Relaxed surfaces of Nd3MgAlS7 (P63)

Miller indices refer to the conventional cell with roughly a = 10.0 Å, c = 6.1 Å. A slab's termination, or an adsorbate's site, needn't be the most stable one. Unless it was free, the lattice is the bulk crystal's, which may come from another functional.

A (20-21) slab (6 Al, 6 Mg, 18 Nd and 42 S atoms), relaxed in r2SCAN with the first 24 atoms held:
72
Lattice="10.01 0 0 5.005 15.1005 0 0 0 25.6443" pbc="T T F"
S 5.005 4.551 11.309
S 5.282 8.294 11.443
S 9.784 13.529 11.557
S 4.728 11.802 11.825
S 10.01 0.361 11.901
Nd 12.645 13.845 11.857
Mg 10.01 11.128 12.391
Nd 6.963 13.435 12.441
Nd 4.593 2.012 12.581
Nd 10.422 5.753 12.629
Al 5.005 6.376 12.588
S 8.383 3.657 12.673
Nd 13.057 9.431 12.768
S 1.905 3.381 13.066
Al 10.01 2.186 13.18
S 10.236 8.631 13.158
Nd 7.375 9.021 13.353
S 3.1 6.676 13.751
S 11.908 11.866 13.928
S 6.677 0.48 14.015
S 6.632 6.401 14.144
S 8.338 11.642 14.248
Mg 10.01 13.659 14.165
S 3.107 0.255 14.335
S 10.008 14.492 7.62
S 5.541 3.207 7.925
S 9.899 8.36 7.904
S 4.663 6.751 8.019
S 4.954 10.397 8.235
Nd 12.747 8.655 8.523
S 10.171 3.636 8.795
Mg 10.021 6.099 8.835
Al 5.105 1.189 8.867
Nd 6.712 8.375 9.035
Nd 9.53 12.374 9.15
S 13.519 13.805 9.085
Nd 3.33 4.401 9.155
Nd 0.48 0.731 9.279
S 6.897 13.397 9.435
Al 4.963 12.183 9.605
S 3.128 1.652 9.987
Nd 7.428 3.824 9.983
S 11.933 6.68 10.317
S 11.659 10.544 10.362
S 8.319 6.516 10.547
Mg 9.951 8.643 10.507
S 6.65 1.239 10.562
S 8.098 10.297 10.718
S 5.025 9.701 14.891
S 5.19 13.462 14.924
S 4.82 3.429 14.952
S 9.736 1.838 15.412
S 10.041 5.484 15.41
Nd 7.573 3.889 15.615
Nd 2.122 3.439 15.929
Al 10.208 7.605 15.983
Mg 4.94 1.147 16.119
Nd 4.631 6.98 16.224
S 8.479 8.869 16.189
Nd 10.516 10.953 16.274
Al 4.997 11.588 16.263
Nd 12.932 14.63 16.306
S 12.057 8.619 16.5
S 10.152 13.727 16.69
Nd 7.351 14.131 16.726
S 13.049 12.004 17.305
S 6.833 1.865 17.501
S 6.58 5.497 17.564
S 3.11 1.569 17.738
S 3.058 5.245 17.679
S 6.671 11.75 17.712
Mg 4.963 3.685 17.895

A (10-10) slab (4 Al, 4 Mg, 12 Nd and 28 S atoms), relaxed in r2SCAN:
48
Lattice="6.1821 0 0 0 10.01 0 0 0 32.4874" pbc="T T F"
S 1.291 1.991 7.935
S 1.322 8.053 8.224
Nd 0.376 5.511 8.808
Al 0.508 0.107 8.908
S 4.461 9.984 8.959
S 2.851 5.176 9.758
Nd 3.072 2.162 9.976
Nd 3.132 8.102 10.51
S 5.773 3.383 10.684
S 1.381 0.196 11.056
S 5.84 6.859 11.079
Mg 4.329 4.986 11.931
Mg 1.232 4.959 11.983
S 2.699 3.088 12.76
S 4.534 9.704 12.756
S 2.725 6.653 13.082
Nd 0.033 1.933 13.161
Nd 0.083 7.64 13.903
S 5.81 4.773 14.004
S 1.406 0.003 14.794
Al 3.635 9.994 14.797
Nd 3.148 4.59 15.2
S 4.549 1.895 15.561
S 4.559 8.369 16.057
S 1.468 6.646 16.43
S 1.458 3.11 16.927
Nd 0.057 0.415 17.287
Al 0.544 5.021 17.69
S 4.497 5.002 17.693
S 2.719 0.232 18.484
Nd 3.174 7.375 18.585
Nd 3.124 3.072 19.326
S 5.816 8.362 19.406
S 5.791 1.917 19.727
S 1.442 5.312 19.731
Mg 4.323 0.046 20.505
Mg 1.238 0.019 20.557
S 4.472 4.809 21.432
S 2.749 8.156 21.409
S 2.682 1.622 21.804
Nd 0.041 6.913 21.977
Nd 6.163 2.843 22.511
S 5.942 9.839 22.73
S 1.37 5.031 23.529
Al 3.599 4.898 23.579
Nd 3.467 9.504 23.679
S 4.413 6.962 24.263
S 4.382 3.014 24.553

A (20-21) slab (6 Al, 6 Mg, 18 Nd and 42 S atoms), relaxed in r2SCAN with the first 28 atoms held:
72
Lattice="10.01 0 0 5.005 15.1005 0 0 0 26.0803" pbc="T T F"
Mg 5.005 3.62 11.139
S 6.632 11.463 11.118
S 3.333 1.603 11.222
S 3.107 5.317 11.309
S 5.005 14.675 11.832
S 10.287 3.318 11.966
S 4.779 8.552 12.08
S 9.733 6.825 12.348
Nd 7.64 8.868 12.38
S 10.01 10.485 12.423
Mg 5.005 6.151 12.914
Nd 11.968 8.459 12.964
Al 10.01 1.399 13.111
Nd 4.593 12.136 13.104
Nd 5.417 0.777 13.152
S 8.383 13.781 13.196
Nd 8.052 4.454 13.291
S 11.915 13.505 13.589
S 5.231 3.654 13.681
Al 10.01 12.31 13.702
Nd 2.37 4.044 13.875
S 8.105 1.7 14.274
S 6.903 6.889 14.451
S 6.677 10.603 14.538
S 1.627 1.424 14.667
Mg 5.005 8.682 14.688
S 3.333 6.665 14.771
S 13.117 10.379 14.858
S 2.691 0.825 8.03
S 4.988 9.403 8.295
S 5.274 13.212 8.433
S 9.351 1.7 8.541
S 4.952 3.787 8.582
S 10.023 5.355 8.778
Mg 4.768 1.254 9.148
Nd 7.738 3.753 9.099
Nd 1.746 3.052 9.351
Al 5.036 11.244 9.49
Nd 4.511 7.171 9.645
S 10.308 13.707 9.553
S 8.544 8.808 9.654
Nd 13.182 14.496 9.716
Nd 10.527 10.851 9.788
S 11.932 8.382 10.007
Al 10.011 7.159 10.103
Nd 7.374 14.138 10.149
S 13.107 11.677 10.71
S 6.805 1.759 10.903
S 6.715 5.62 11.077
S 10.083 4.799 15.459
S 10.231 8.475 15.536
S 4.761 13.547 15.575
S 9.736 11.941 15.955
Nd 7.548 14.037 16.031
S 5.096 0.465 16.088
Al 5.236 2.683 16.256
Nd 12.038 13.415 16.29
Mg 4.995 11.205 16.528
Nd 9.667 2.266 16.552
S 3.5 3.861 16.727
Nd 5.528 5.968 16.74
Nd 7.927 9.534 16.766
Al 10.016 6.629 16.884
S 7.075 3.553 17.063
S 5.146 8.739 17.254
Nd 12.379 9.131 17.273
S 8.035 6.972 17.895
S 6.958 11.931 17.96
S 0.963 0.471 18.177
S 11.684 6.806 18.336
S 13.168 11.834 18.295
Mg 5.103 13.392 18.419

A (21-31) slab (8 Al, 8 Mg, 24 Nd and 56 S atoms), relaxed in r2SCAN with the first 40 atoms held:
96
Lattice="11.7652 0 0 -2.2386 15.7501 0 0 0 26.8308" pbc="T T F"
S 1.635 5.77 11.425
Nd -1.916 14.163 11.523
S 3.731 2.881 11.558
S 5.476 5.946 11.56
S 10.532 0.892 11.697
S 2.907 15.156 11.709
S 5.889 13.017 11.808
S 7.293 2.715 11.898
Nd 0.94 2.864 12.065
Mg 7.872 5.262 12.109
S 8.514 7.727 12.266
Al -0.898 10.756 12.27
Nd 2.648 8.191 12.503
S 5.275 9.55 12.467
S 10.33 4.496 12.604
S 0.243 12.67 12.598
Al 3.975 0.988 12.753
Nd 3.266 12.641 13.045
S 1.874 0.373 13.281
Mg 6.248 7.458 13.557
Nd 7.482 11.076 13.55
Nd 4.623 4.37 13.913
S 7.993 0.026 14.071
S 8.79 13.565 14.122
S 10.151 10.162 14.32
Nd 8.839 2.805 14.418
S 0.482 7.273 14.453
S 2.228 10.337 14.455
S 1.897 3.797 14.605
S 7.283 5.283 14.592
S 4.879 1.658 14.703
S 4.044 7.106 14.793
Nd 9.457 7.255 14.96
Mg 4.624 9.654 15.004
S 5.265 12.119 15.161
Al 7.619 15.148 15.165
Nd -0.6 12.582 15.398
S 2.026 13.941 15.362
S 10.998 1.312 15.493
S 7.082 8.887 15.499
S -0.049 12.061 7.857
Mg -1.131 14.12 8.042
S 4.995 1.253 8.229
S 0.739 7.084 8.228
S 3.95 4.943 8.324
Nd 8.831 11.185 8.493
S 4.891 14.17 8.664
S 8.491 1.726 8.826
Nd 2.751 2.567 8.808
S 9.215 8.608 8.811
S 6.176 10.632 8.763
S 8.446 14.125 8.8
Nd 1.355 9.731 8.856
Mg 10.772 0.893 9.197
Nd 2.242 14.355 9.161
S 0.081 3.162 9.31
Al 2.539 6.359 9.396
Nd 6.249 3.521 9.514
S 8.358 5.35 9.564
S -0.292 15.678 9.582
S 3.618 8.318 9.706
Al 5.085 12.281 9.824
Nd 6.665 8.137 10.145
S 2.894 11.743 10.277
Nd 10.713 6.671 10.417
Mg 9.509 3.212 10.502
Nd 7.883 0.009 11.037
S 0.236 9.139 11.25
S 9.031 11.434 11.188
Al 0.821 5.446 15.697
Nd 2.436 1.201 16.016
S 10.439 4.747 15.983
Mg 2.869 11.882 16.595
Nd 4.113 15.551 16.579
Nd 1.178 8.897 16.685
S 4.725 4.543 16.932
S 8.686 11.694 17.034
S 7.898 2.268 17.069
Al 6.839 4.177 17.205
S 6.785 14.595 17.249
Nd 5.469 7.304 17.364
S -1.075 14.823 17.371
S 10.247 8.239 17.519
S 3.874 9.631 17.452
Al 8.483 9.597 17.567
S 0.652 11.492 17.625
S 1.433 6.215 17.718
Nd 5.989 11.789 17.826
S 4.214 0.722 18.048
Mg 1.307 14.107 18.009
Nd 10.756 0.797 18.131
S 7.743 5.841 18.312
S 3.742 13.329 18.417
Nd 10.576 5.401 18.578
S 6.881 9.303 19.022
S 11.209 3.006 19.506

A (12-30) slab (8 Al, 8 Mg, 24 Nd and 56 S atoms), relaxed in r2SCAN:
96
Lattice="6.1821 0 0 0 26.484 0 0 0 28.8491" pbc="T T F"
S 4.982 9.209 7.721
S 5.796 17.646 7.83
S 1.165 0.956 8.314
S 4.38 24.977 8.425
S 4.676 13.54 8.509
S 4.652 4.915 8.758
Nd 3.661 7.373 9.107
Nd 6.12 11.148 9.057
S 5.709 20.953 9.285
Al 0.038 25.797 9.276
Mg 4.327 18.749 9.373
Mg 1.046 18.829 9.354
Nd 3.548 22.535 9.627
Nd 6.128 15.686 9.699
S 2.629 16.893 9.69
Nd 0.248 3.345 9.886
Nd 2.973 0.07 10.264
S 1.594 5.846 10.378
S 1.466 13.257 10.444
S 1.315 24.288 10.385
Al 3.685 13.298 10.489
S 1.671 9.357 10.707
S 2.605 20.163 10.874
S 2.815 2.729 11.124
S 5.692 0.603 11.205
S 4.544 11.33 11.261
S 5.733 18.076 11.443
Al 0.729 7.514 11.583
S 4.682 7.525 11.707
S 4.509 14.804 11.963
S 4.551 23.162 12.052
Nd 0.054 20.744 12.186
Nd 3.098 17.533 12.367
Nd 3.32 5.163 12.62
S 5.902 3.856 12.7
Nd 0.124 12.862 12.934
Mg 1.304 1.923 12.995
Mg 4.326 1.894 12.97
Nd 3.207 9.532 13.14
S 2.688 26.286 13.13
Nd 0.124 25.057 13.256
S 1.438 15.521 13.485
S 1.61 7.197 13.641
S 1.388 22.635 13.912
S 2.737 12.252 14.093
Al 3.594 22.645 14.061
S 5.892 10.159 14.186
S 1.466 19.036 14.297
S 4.557 20.69 14.552
S 2.801 3.083 14.663
S 5.828 0.99 14.756
Al 0.503 17.082 14.789
S 4.479 17.091 14.937
S 4.701 6.045 15.208
S 4.529 24.205 15.364
Nd 3.215 14.669 15.593
Nd 0.116 3.71 15.709
S 5.779 13.44 15.719
Nd 3.215 0.38 15.915
Mg 1.235 11.348 15.879
Mg 4.395 11.319 15.854
S 2.811 9.386 16.149
Nd 0.229 8.079 16.229
Nd 0.007 22.193 16.482
Nd 3.145 18.982 16.664
S 1.46 16.564 16.798
S 1.418 24.922 16.886
S 1.591 5.717 17.142
Al 3.82 5.728 17.266
S 2.642 21.65 17.406
S 1.453 1.912 17.588
S 2.601 12.639 17.644
S 5.906 10.513 17.725
S 5.696 19.563 17.975
S 4.762 3.885 18.142
Al 0.593 26.428 18.36
S 4.557 26.469 18.405
S 4.685 7.396 18.471
S 4.406 15.438 18.464
Nd 6.064 13.172 18.585
Nd 3.339 9.897 18.963
Nd 0.457 17.191 19.222
S 5.72 22.833 19.159
Nd 3.037 24.04 19.15
Mg 4.137 20.897 19.495
Mg 1.236 20.977 19.477
Al 3.129 13.929 19.573
S 2.617 18.773 19.564
Nd 0.57 5.869 19.742
Nd 3.029 2.094 19.792
S 1.561 8.327 20.091
S 1.584 26.187 20.34
S 1.289 14.749 20.424
S 4.256 12.286 20.535
S 2.705 22.08 21.019
S 1.891 4.033 21.128
